Relaxed structures from a DFT study of NiSi (Pnma); MnP-type structure, axes b < a < c, in shear on (001) along [010]

They can include metastable forms, forms that only their symmetry keeps from distorting, and reference structures, such as a clean host or a free molecule. Many lattices were held, and may come from another functional.

The crystal (NiSi), relaxed in r2SCAN with its shear strain held at 1.4% and its other strains free:
{"group": "P2_1/c", "cell": {"a": 3.346, "b": 5.11, "c": 6.452, "beta": 120.43}, "sites": [["Ni", "4e", 0.4396, 0.0078, 0.1888], ["Si", "4e", 0.1646, 0.6788, 0.9164]]}

The crystal (NiSi), relaxed in r2SCAN with its shear strain held at 3.5% and its other strains free:
{"group": "P2_1/c", "cell": {"a": 3.34, "b": 5.113, "c": 6.403, "beta": 119.42}, "sites": [["Ni", "4e", 0.4413, 0.0077, 0.1893], ["Si", "4e", 0.1625, 0.6793, 0.9171]]}

The crystal (NiSi), relaxed in r2SCAN with its shear strain held at 7% and its other strains free:
{"group": "P2_1/c", "cell": {"a": 3.317, "b": 5.116, "c": 6.35, "beta": 117.46}, "sites": [["Ni", "4e", 0.4477, 0.007, 0.1917], ["Si", "4e", 0.1606, 0.6814, 0.9196]]}

The crystal (NiSi), relaxed in r2SCAN with its shear strain held at 10.5% and its other strains free:
{"group": "P2_1/c", "cell": {"a": 3.302, "b": 5.087, "c": 6.343, "beta": 115.37}, "sites": [["Ni", "4e", 0.4604, 0.0059, 0.1966], ["Si", "4e", 0.1588, 0.6854, 0.9229]]}

The crystal (NiSi), relaxed in r2SCAN with its shear strain held at 14% and its other strains free:
{"group": "P2_1/c", "cell": {"a": 3.229, "b": 5.087, "c": 6.382, "beta": 112.58}, "sites": [["Ni", "4e", 0.4805, 0.003, 0.2033], ["Si", "4e", 0.1591, 0.6914, 0.93]]}

The crystal (NiSi), relaxed in r2SCAN with its shear strain held at 8.75% and its other strains free:
{"group": "P2_1/c", "cell": {"a": 3.308, "b": 5.109, "c": 6.335, "beta": 116.45}, "sites": [["Ni", "4e", 0.4521, 0.0066, 0.1934], ["Si", "4e", 0.1596, 0.6829, 0.921]]}

The crystal (NiSi), relaxed in r2SCAN with its shear strain held at 12.25% and its other strains free:
{"group": "P2_1/c", "cell": {"a": 3.256, "b": 5.085, "c": 6.382, "beta": 113.79}, "sites": [["Ni", "4e", 0.4736, 0.0039, 0.2014], ["Si", "4e", 0.1599, 0.6893, 0.9273]]}

The crystal (NiSi), relaxed in r2SCAN with its shear strain held at 11.37% and its other strains free:
{"group": "P2_1/c", "cell": {"a": 3.281, "b": 5.087, "c": 6.359, "beta": 114.62}, "sites": [["Ni", "4e", 0.4665, 0.0048, 0.1986], ["Si", "4e", 0.1594, 0.6871, 0.9249]]}

The crystal (NiSi), relaxed in r2SCAN with its shear strain held at 10.94% and its other strains free:
{"group": "P2_1/c", "cell": {"a": 3.299, "b": 5.081, "c": 6.347, "beta": 115.09}, "sites": [["Ni", "4e", 0.0372, 0.5057, 0.3025], ["Si", "4e", 0.3413, 0.1861, 0.5766]]}

The crystal (NiSi), relaxed in r2SCAN with its shear strain held at 9.87% and its other strains free:
{"group": "P2_1/c", "cell": {"a": 3.305, "b": 5.097, "c": 6.336, "beta": 115.78}, "sites": [["Ni", "4e", 0.4566, 0.0062, 0.6952], ["Si", "4e", 0.1589, 0.6844, 0.4221]]}

The crystal (NiSi), relaxed in PBEsol with its shear strain held at 1.4% and its other strains free:
{"group": "P2_1/c", "cell": {"a": 3.36, "b": 5.105, "c": 6.418, "beta": 120.77}, "sites": [["Ni", "4e", 0.4377, 0.0094, 0.1871], ["Si", "4e", 0.1611, 0.6788, 0.9131]]}

The crystal (NiSi), relaxed in PBEsol with its shear strain held at 3.5% and its other strains free:
{"group": "P2_1/c", "cell": {"a": 3.356, "b": 5.106, "c": 6.369, "beta": 119.77}, "sites": [["Ni", "4e", 0.061, 0.5092, 0.3124], ["Si", "4e", 0.3414, 0.1794, 0.5863]]}

The crystal (NiSi), relaxed in PBEsol with its shear strain held at 7% and its other strains free:
{"group": "P2_1/c", "cell": {"a": 3.329, "b": 5.113, "c": 6.315, "beta": 117.78}, "sites": [["Ni", "4e", 0.0557, 0.5085, 0.8102], ["Si", "4e", 0.3436, 0.1815, 0.0835]]}

The crystal (NiSi), relaxed in PBEsol with its shear strain held at 14% and its other strains free:
{"group": "P2_1/c", "cell": {"a": 3.214, "b": 5.097, "c": 6.361, "beta": 112.58}, "sites": [["Ni", "4e", 0.4768, 0.0039, 0.7019], ["Si", "4e", 0.1551, 0.6925, 0.4291]]}

The crystal (NiSi), relaxed in PBEsol with its shear strain held at 8.75% and its other strains free:
{"group": "P2_1/c", "cell": {"a": 3.314, "b": 5.109, "c": 6.304, "beta": 116.69}, "sites": [["Ni", "4e", 0.0509, 0.5078, 0.3083], ["Si", "4e", 0.3444, 0.1833, 0.5815]]}

The crystal (NiSi), relaxed in PBEsol with its shear strain held at 12.25% and its other strains free:
{"group": "P2_1/c", "cell": {"a": 3.242, "b": 5.101, "c": 6.35, "beta": 113.84}, "sites": [["Ni", "4e", 0.4688, 0.005, 0.1991], ["Si", "4e", 0.1566, 0.6895, 0.9262]]}

The crystal (NiSi), relaxed in PBEsol with its shear strain held at 11.37% and its other strains free:
{"group": "P2_1/c", "cell": {"a": 3.301, "b": 5.08, "c": 6.309, "beta": 115.08}, "sites": [["Ni", "4e", 0.0407, 0.5066, 0.3041], ["Si", "4e", 0.3462, 0.1868, 0.5787]]}

The crystal (NiSi), relaxed in PBEsol with its shear strain held at 10.5% and its other strains free:
{"group": "P2_1/c", "cell": {"a": 3.307, "b": 5.091, "c": 6.303, "beta": 115.65}, "sites": [["Ni", "4e", 0.0447, 0.507, 0.3057], ["Si", "4e", 0.3457, 0.1855, 0.5799]]}

The crystal (NiSi), relaxed in RPBE with its shear strain held at 1.4% and its other strains free:
{"group": "P2_1/c", "cell": {"a": 3.373, "b": 5.215, "c": 6.557, "beta": 120.15}, "sites": [["Ni", "4e", 0.4392, 0.0077, 0.1887], ["Si", "4e", 0.1657, 0.6786, 0.9177]]}

The crystal (NiSi), relaxed in RPBE with its shear strain held at 3.5% and its other strains free:
{"group": "P2_1/c", "cell": {"a": 3.367, "b": 5.216, "c": 6.507, "beta": 119.15}, "sites": [["Ni", "4e", 0.441, 0.0076, 0.1892], ["Si", "4e", 0.1633, 0.6792, 0.9183]]}

The crystal (NiSi), relaxed in RPBE with its shear strain held at 7% and its other strains free:
{"group": "P2_1/c", "cell": {"a": 3.349, "b": 5.213, "c": 6.453, "beta": 117.22}, "sites": [["Ni", "4e", 0.0534, 0.507, 0.3087], ["Si", "4e", 0.3395, 0.1813, 0.5794]]}

The crystal (NiSi), relaxed in RPBE with its shear strain held at 10.5% and its other strains free:
{"group": "P2_1/c", "cell": {"a": 3.28, "b": 5.221, "c": 6.469, "beta": 114.53}, "sites": [["Ni", "4e", 0.462, 0.0048, 0.1967], ["Si", "4e", 0.1614, 0.6858, 0.9269]]}

The crystal (NiSi), relaxed in RPBE with its shear strain held at 14% and its other strains free:
{"group": "P2_1/c", "cell": {"a": 3.233, "b": 5.206, "c": 6.488, "beta": 112.09}, "sites": [["Ni", "4e", 0.4791, 0.0027, 0.2025], ["Si", "4e", 0.1593, 0.6912, 0.9321]]}

The crystal (NiSi), relaxed in RPBE with its shear strain held at 17.5% and its other strains free:
{"group": "P2_1/c", "cell": {"a": 3.218, "b": 5.183, "c": 6.469, "beta": 110.13}, "sites": [["Ni", "4e", 0.4887, 0.0013, 0.2059], ["Si", "4e", 0.1521, 0.6962, 0.9351]]}

The crystal (NiSi), relaxed in RPBE with its shear strain held at 12.25% and its other strains free:
{"group": "P2_1/c", "cell": {"a": 3.249, "b": 5.215, "c": 6.487, "beta": 113.19}, "sites": [["Ni", "4e", 0.028, 0.5036, 0.2999], ["Si", "4e", 0.3389, 0.1888, 0.5699]]}

The crystal (NiSi), relaxed in RPBE with its shear strain held at 8.75% and its other strains free:
{"group": "P2_1/c", "cell": {"a": 3.341, "b": 5.204, "c": 6.44, "beta": 116.22}, "sites": [["Ni", "4e", 0.0485, 0.5065, 0.3068], ["Si", "4e", 0.3408, 0.1829, 0.5781]]}

The crystal (NiSi), relaxed in RPBE with its shear strain held at 10.06% and its other strains free:
{"group": "P2_1/c", "cell": {"a": 3.298, "b": 5.215, "c": 6.459, "beta": 114.98}, "sites": [["Ni", "4e", 0.4588, 0.0053, 0.1957], ["Si", "4e", 0.1607, 0.685, 0.9255]]}

The crystal (NiSi), relaxed in RPBE with its shear strain held at 9.63% and its other strains free:
{"group": "P2_1/c", "cell": {"a": 3.329, "b": 5.201, "c": 6.443, "beta": 115.6}, "sites": [["Ni", "4e", 0.0448, 0.506, 0.8055], ["Si", "4e", 0.3408, 0.184, 0.0768]]}
